Relaxed point defects in W5Si3 (P4/nmm)

Each is one defect in a periodic cell, named by the atoms that it adds and removes. Nearby atoms may have rearranged, and its site needn't be the most stable one. Unless it was free, the lattice is the bulk crystal's, which may come from another functional.

Cu in place of one W atom (CuSi96W159), relaxed in LDA:
256
Lattice="6.2818 6.2818 0 -6.2818 6.2818 0 0 0 45.7734" pbc="T T T"
W 0.786 0.786 0.836
W -2.355 3.927 0.837
W 0.786 3.927 0.836
W 3.927 3.927 0.837
W -2.355 7.067 0.836
W 0.786 7.067 0.837
W 3.927 7.067 0.836
W 0.786 10.208 0.836
Si -0.784 2.356 2.084
Si 2.356 2.356 2.084
Si -3.925 5.497 2.084
Si -0.784 5.497 2.084
Si 2.356 5.497 2.084
Si 5.497 5.497 2.084
Si -0.784 8.638 2.084
Si 2.356 8.638 2.084
Si 0.786 0.786 3.475
Si -2.355 3.927 3.475
Si 0.786 3.927 3.475
Si 3.927 3.926 3.475
Si -2.355 7.067 3.475
Si 0.786 7.067 3.475
Si 3.927 7.067 3.475
Si 0.786 10.208 3.475
W -0.784 2.356 4.722
W 2.356 2.356 4.722
W -3.926 5.497 4.722
W -0.784 5.497 4.723
W 2.356 5.497 4.723
W 5.497 5.497 4.722
W -0.784 8.638 4.723
W 2.356 8.638 4.723
W 0.786 0.786 6.388
W -2.355 3.926 6.389
W 0.786 3.927 6.388
W 3.927 3.926 6.389
W -2.355 7.067 6.388
W 0.786 7.067 6.389
W 3.926 7.067 6.388
W 0.786 10.208 6.388
Si -0.784 2.356 7.638
Si 2.356 2.356 7.638
Si -3.926 5.497 7.638
Si -0.785 5.497 7.638
Si 2.356 5.497 7.638
Si 5.497 5.497 7.638
Si -0.785 8.638 7.638
Si 2.356 8.638 7.638
Si 0.786 0.785 9.027
Si -2.355 3.926 9.028
Si 0.786 3.926 9.028
Si 3.926 3.926 9.028
Si -2.355 7.067 9.028
Si 0.786 7.067 9.028
Si 3.927 7.067 9.028
Si 0.786 10.208 9.028
W -0.785 2.356 10.272
W 2.356 2.356 10.272
W -3.925 5.496 10.272
W -0.785 5.497 10.274
W 2.356 5.497 10.274
W 5.497 5.496 10.272
W -0.785 8.638 10.274
W 2.356 8.638 10.274
W 0.786 0.785 11.933
W -2.356 3.926 11.935
W 0.785 3.925 11.938
W 3.926 3.926 11.936
W -2.357 7.067 11.939
W 0.785 7.067 11.94
W 3.927 7.067 11.938
W 0.785 10.209 11.938
Si -0.783 2.354 13.187
Si 2.354 2.354 13.189
Si -3.928 5.499 13.188
Si -0.787 5.495 13.183
Si 2.357 5.495 13.183
Si 5.499 5.499 13.187
Si -0.786 8.639 13.183
Si 2.357 8.639 13.183
Si 0.787 0.786 14.571
Si -2.354 3.927 14.564
Si 0.787 3.926 14.568
Si 3.928 3.927 14.564
Si -2.355 7.068 14.568
Si 0.786 7.068 14.568
Si 3.929 7.068 14.568
Si 0.787 10.21 14.568
W -0.79 2.364 15.825
W 2.363 2.363 15.826
W -3.918 5.492 15.826
W -0.786 5.495 15.837
W 2.359 5.495 15.838
W 5.491 5.49 15.825
W -0.786 8.641 15.838
W 2.359 8.641 15.838
W -2.354 3.927 17.433
W 0.786 3.885 17.424
W 3.928 3.927 17.433
W -2.396 7.068 17.424
W 0.787 7.068 17.42
W 3.97 7.068 17.424
W 0.786 10.251 17.424
Cu 0.786 0.786 17.463
W -0.79 2.361 18.982
W 2.363 2.363 18.983
W -3.92 5.491 18.983
W -0.782 5.499 18.975
W 2.356 5.499 18.975
W 5.493 5.492 18.982
W -0.782 8.637 18.975
W 2.356 8.637 18.975
W 0.787 0.786 20.495
W -2.354 3.927 20.527
W 0.787 3.925 20.518
W 3.928 3.927 20.527
W -2.356 7.068 20.518
W 0.786 7.068 20.516
W 3.929 7.068 20.518
W 0.787 10.211 20.519
W -0.783 2.356 22.105
W 2.357 2.356 22.105
W -3.925 5.498 22.105
W -0.784 5.497 22.099
W 2.357 5.497 22.099
W 5.499 5.498 22.105
W -0.784 8.638 22.099
W 2.357 8.638 22.098
W 0.787 0.786 23.649
W -2.355 3.927 23.659
W 0.786 3.926 23.66
W 3.927 3.927 23.659
W -2.355 7.068 23.659
W 0.786 7.068 23.659
W 3.928 7.068 23.66
W 0.786 10.209 23.66
W -0.785 2.357 25.244
W 2.357 2.357 25.244
W -3.924 5.497 25.244
W -0.784 5.497 25.242
W 2.357 5.497 25.242
W 5.497 5.497 25.244
W -0.784 8.638 25.242
W 2.357 8.638 25.241
W 0.786 0.786 26.783
W -2.354 3.927 26.783
W 0.786 3.927 26.784
W 3.927 3.927 26.783
W -2.354 7.068 26.784
W 0.786 7.068 26.782
W 3.927 7.068 26.784
W 0.786 10.208 26.784
W -0.784 2.356 28.335
W 2.356 2.356 28.335
W -3.925 5.498 28.335
W -0.784 5.497 28.335
W 2.357 5.497 28.335
W 5.498 5.498 28.335
W -0.784 8.638 28.335
W 2.357 8.638 28.335
W 0.786 0.786 29.938
W -2.355 3.927 29.937
W 0.786 3.927 29.938
W 3.927 3.927 29.937
W -2.355 7.068 29.938
W 0.786 7.068 29.938
W 3.927 7.068 29.938
W 0.786 10.209 29.938
Si -0.784 2.356 31.208
Si 2.357 2.356 31.208
Si -3.925 5.497 31.208
Si -0.784 5.497 31.209
Si 2.357 5.497 31.209
Si 5.498 5.497 31.208
Si -0.784 8.638 31.209
Si 2.357 8.638 31.209
Si 0.786 0.786 32.596
Si -2.354 3.927 32.595
Si 0.786 3.926 32.596
Si 3.927 3.927 32.595
Si -2.355 7.068 32.596
Si 0.786 7.068 32.596
Si 3.928 7.068 32.596
Si 0.786 10.209 32.596
W -0.784 2.357 33.836
W 2.357 2.357 33.836
W -3.925 5.497 33.836
W -0.784 5.497 33.836
W 2.357 5.497 33.836
W 5.498 5.497 33.836
W -0.784 8.638 33.836
W 2.357 8.638 33.836
W 0.786 0.786 35.507
W -2.354 3.927 35.508
W 0.786 3.927 35.508
W 3.927 3.927 35.508
W -2.354 7.068 35.508
W 0.786 7.068 35.508
W 3.927 7.068 35.508
W 0.786 10.208 35.508
Si -0.784 2.356 36.752
Si 2.357 2.356 36.752
Si -3.925 5.497 36.752
Si -0.784 5.497 36.751
Si 2.357 5.497 36.751
Si 5.498 5.497 36.752
Si -0.784 8.638 36.751
Si 2.357 8.638 36.751
Si 0.786 0.786 38.142
Si -2.355 3.927 38.142
Si 0.786 3.927 38.141
Si 3.927 3.927 38.142
Si -2.354 7.068 38.141
Si 0.786 7.068 38.141
Si 3.927 7.068 38.141
Si 0.786 10.208 38.141
W -0.784 2.356 39.391
W 2.357 2.356 39.391
W -3.925 5.497 39.391
W -0.784 5.497 39.391
W 2.357 5.497 39.391
W 5.498 5.497 39.391
W -0.784 8.638 39.391
W 2.357 8.638 39.391
W 0.786 0.786 41.058
W -2.355 3.927 41.058
W 0.786 3.927 41.058
W 3.927 3.927 41.058
W -2.355 7.068 41.058
W 0.786 7.068 41.058
W 3.927 7.068 41.058
W 0.786 10.208 41.058
Si -0.784 2.356 42.304
Si 2.357 2.356 42.304
Si -3.925 5.497 42.304
Si -0.784 5.497 42.305
Si 2.357 5.497 42.305
Si 5.498 5.497 42.304
Si -0.784 8.638 42.305
Si 2.357 8.638 42.305
Si 0.786 0.786 43.695
Si -2.355 3.927 43.696
Si 0.786 3.927 43.695
Si 3.927 3.927 43.696
Si -2.355 7.068 43.695
Si 0.786 7.068 43.696
Si 3.927 7.068 43.695
Si 0.786 10.208 43.695
W -0.784 2.356 44.944
W 2.356 2.356 44.944
W -3.925 5.497 44.944
W -0.784 5.497 44.944
W 2.357 5.497 44.944
W 5.498 5.497 44.944
W -0.784 8.638 44.944
W 2.357 8.638 44.944

Cu in place of one Si atom (CuSi95W160), relaxed in LDA:
256
Lattice="6.2818 6.2818 0 -6.2818 6.2818 0 0 0 45.7734" pbc="T T T"
W 0.785 0.785 0.832
W -2.356 3.926 0.832
W 0.785 3.926 0.833
W 3.926 3.926 0.832
W -2.356 7.067 0.833
W 0.785 7.067 0.832
W 3.926 7.067 0.833
W 0.785 10.208 0.833
Si -0.785 2.356 2.082
Si 2.356 2.356 2.082
Si -3.926 5.497 2.082
Si -0.785 5.497 2.082
Si 2.356 5.497 2.082
Si 5.497 5.497 2.082
Si -0.785 8.637 2.082
Si 2.356 8.637 2.082
Si 0.785 0.785 3.472
Si -2.356 3.926 3.472
Si 0.785 3.926 3.472
Si 3.926 3.926 3.472
Si -2.356 7.067 3.472
Si 0.785 7.067 3.472
Si 3.926 7.067 3.472
Si 0.785 10.208 3.472
W -0.785 2.356 4.716
W 2.356 2.356 4.716
W -3.926 5.497 4.716
W -0.785 5.497 4.716
W 2.356 5.497 4.716
W 5.497 5.497 4.716
W -0.785 8.637 4.716
W 2.356 8.637 4.716
W 0.785 0.785 6.388
W -2.356 3.926 6.384
W 0.785 3.926 6.385
W 3.926 3.926 6.384
W -2.356 7.067 6.385
W 0.785 7.067 6.385
W 3.926 7.067 6.385
W 0.785 10.208 6.385
Si -0.786 2.356 7.633
Si 2.356 2.356 7.633
Si -3.926 5.496 7.633
Si -0.785 5.497 7.634
Si 2.355 5.497 7.634
Si 5.496 5.496 7.633
Si -0.785 8.637 7.634
Si 2.355 8.637 7.634
Si 0.785 0.785 9.018
Si -2.356 3.926 9.019
Si 0.785 3.929 9.02
Si 3.926 3.926 9.019
Si -2.353 7.067 9.02
Si 0.785 7.067 9.021
Si 3.923 7.067 9.02
Si 0.785 10.205 9.02
W -0.791 2.362 10.27
W 2.362 2.362 10.27
W -3.92 5.49 10.27
W -0.785 5.497 10.27
W 2.355 5.497 10.27
W 5.49 5.49 10.27
W -0.785 8.637 10.27
W 2.355 8.637 10.27
W 0.785 0.785 11.835
W -2.356 3.926 11.928
W 0.785 3.927 11.926
W 3.926 3.926 11.928
W -2.355 7.067 11.926
W 0.785 7.067 11.928
W 3.926 7.067 11.926
W 0.785 10.208 11.926
Si -0.731 2.302 13.21
Si 2.302 2.302 13.21
Si -0.79 5.492 13.177
Si 2.361 5.492 13.177
Si -3.98 5.55 13.21
Si 5.55 5.55 13.21
Si -0.79 8.642 13.177
Si 2.361 8.642 13.177
Cu 0.785 0.785 14.54
Si -2.356 3.926 14.544
Si 3.926 3.926 14.544
Si 0.785 7.067 14.548
Si 0.785 3.898 14.566
Si -2.383 7.067 14.566
Si 3.954 7.067 14.566
Si 0.785 10.236 14.566
W -0.779 5.503 15.83
W 2.35 5.503 15.83
W -0.779 8.632 15.83
W 2.35 8.632 15.83
W -0.816 2.386 15.859
W 2.386 2.386 15.859
W -3.896 5.466 15.859
W 5.466 5.466 15.859
W 0.785 0.785 17.365
W -2.356 3.926 17.428
W 0.785 3.929 17.426
W 3.926 3.926 17.428
W -2.353 7.067 17.426
W 0.785 7.067 17.424
W 3.923 7.067 17.426
W 0.785 10.205 17.426
W -0.782 2.353 18.979
W 2.353 2.353 18.979
W -3.929 5.5 18.979
W -0.785 5.497 18.983
W 2.355 5.497 18.983
W 5.5 5.5 18.979
W -0.785 8.637 18.983
W 2.355 8.637 18.983
W 0.785 0.785 20.509
W -2.356 3.926 20.523
W 0.785 3.925 20.522
W 3.926 3.926 20.523
W -2.357 7.067 20.522
W 0.785 7.067 20.524
W 3.927 7.067 20.522
W 0.785 10.209 20.522
W -0.785 2.356 22.107
W 2.356 2.356 22.107
W -3.926 5.496 22.107
W -0.785 5.497 22.105
W 2.355 5.497 22.105
W 5.496 5.496 22.107
W -0.785 8.637 22.105
W 2.355 8.637 22.105
W 0.785 0.785 23.663
W -2.356 3.926 23.664
W 0.785 3.927 23.665
W 3.926 3.926 23.664
W -2.355 7.067 23.665
W 0.785 7.067 23.666
W 3.925 7.067 23.665
W 0.785 10.207 23.665
W -0.785 2.355 25.248
W 2.355 2.355 25.248
W -3.926 5.497 25.248
W -0.785 5.497 25.248
W 2.356 5.497 25.248
W 5.497 5.497 25.248
W -0.785 8.638 25.248
W 2.356 8.638 25.248
W 0.785 0.785 26.789
W -2.356 3.926 26.788
W 0.785 3.926 26.789
W 3.926 3.926 26.788
W -2.356 7.067 26.789
W 0.785 7.067 26.789
W 3.926 7.067 26.789
W 0.785 10.208 26.789
W -0.785 2.356 28.34
W 2.356 2.356 28.34
W -3.926 5.496 28.34
W -0.785 5.497 28.34
W 2.355 5.497 28.34
W 5.496 5.496 28.34
W -0.785 8.637 28.34
W 2.355 8.637 28.34
W 0.785 0.785 29.942
W -2.356 3.926 29.943
W 0.785 3.926 29.943
W 3.926 3.926 29.943
W -2.356 7.067 29.943
W 0.785 7.067 29.943
W 3.926 7.067 29.943
W 0.785 10.208 29.943
Si -0.785 2.356 31.212
Si 2.356 2.356 31.212
Si -3.926 5.497 31.212
Si -0.785 5.496 31.213
Si 2.356 5.496 31.213
Si 5.497 5.497 31.212
Si -0.785 8.638 31.213
Si 2.356 8.638 31.213
Si 0.785 0.785 32.599
Si -2.356 3.926 32.599
Si 0.785 3.926 32.599
Si 3.926 3.926 32.599
Si -2.356 7.067 32.599
Si 0.785 7.067 32.599
Si 3.926 7.067 32.599
Si 0.785 10.208 32.599
W -0.785 2.356 33.84
W 2.356 2.356 33.84
W -3.926 5.497 33.84
W -0.785 5.497 33.84
W 2.356 5.497 33.84
W 5.497 5.497 33.84
W -0.785 8.638 33.84
W 2.356 8.638 33.84
W 0.785 0.785 35.509
W -2.356 3.926 35.509
W 0.785 3.926 35.509
W 3.926 3.926 35.509
W -2.356 7.067 35.509
W 0.785 7.067 35.509
W 3.926 7.067 35.509
W 0.785 10.208 35.509
Si -0.785 2.356 36.753
Si 2.356 2.356 36.753
Si -3.926 5.497 36.753
Si -0.785 5.497 36.753
Si 2.356 5.497 36.753
Si 5.497 5.497 36.753
Si -0.785 8.637 36.753
Si 2.356 8.637 36.753
Si 0.785 0.785 38.142
Si -2.356 3.926 38.142
Si 0.785 3.926 38.142
Si 3.926 3.926 38.142
Si -2.356 7.067 38.142
Si 0.785 7.067 38.142
Si 3.926 7.067 38.142
Si 0.785 10.208 38.142
W -0.785 2.356 39.391
W 2.356 2.356 39.391
W -3.926 5.497 39.391
W -0.785 5.497 39.391
W 2.356 5.497 39.391
W 5.497 5.497 39.391
W -0.785 8.637 39.391
W 2.356 8.637 39.391
W 0.785 0.785 41.057
W -2.356 3.926 41.057
W 0.785 3.926 41.057
W 3.926 3.926 41.057
W -2.356 7.067 41.057
W 0.785 7.067 41.057
W 3.926 7.067 41.057
W 0.785 10.208 41.057
Si -0.785 2.356 42.304
Si 2.356 2.356 42.304
Si -3.926 5.497 42.304
Si -0.785 5.497 42.304
Si 2.356 5.497 42.304
Si 5.497 5.497 42.304
Si -0.785 8.637 42.304
Si 2.356 8.637 42.304
Si 0.785 0.785 43.693
Si -2.356 3.926 43.694
Si 0.785 3.926 43.694
Si 3.926 3.926 43.694
Si -2.356 7.067 43.694
Si 0.785 7.067 43.694
Si 3.926 7.067 43.694
Si 0.785 10.208 43.694
W -0.785 2.356 44.942
W 2.356 2.356 44.942
W -3.926 5.497 44.942
W -0.785 5.497 44.942
W 2.356 5.497 44.942
W 5.497 5.497 44.942
W -0.785 8.638 44.942
W 2.356 8.638 44.942
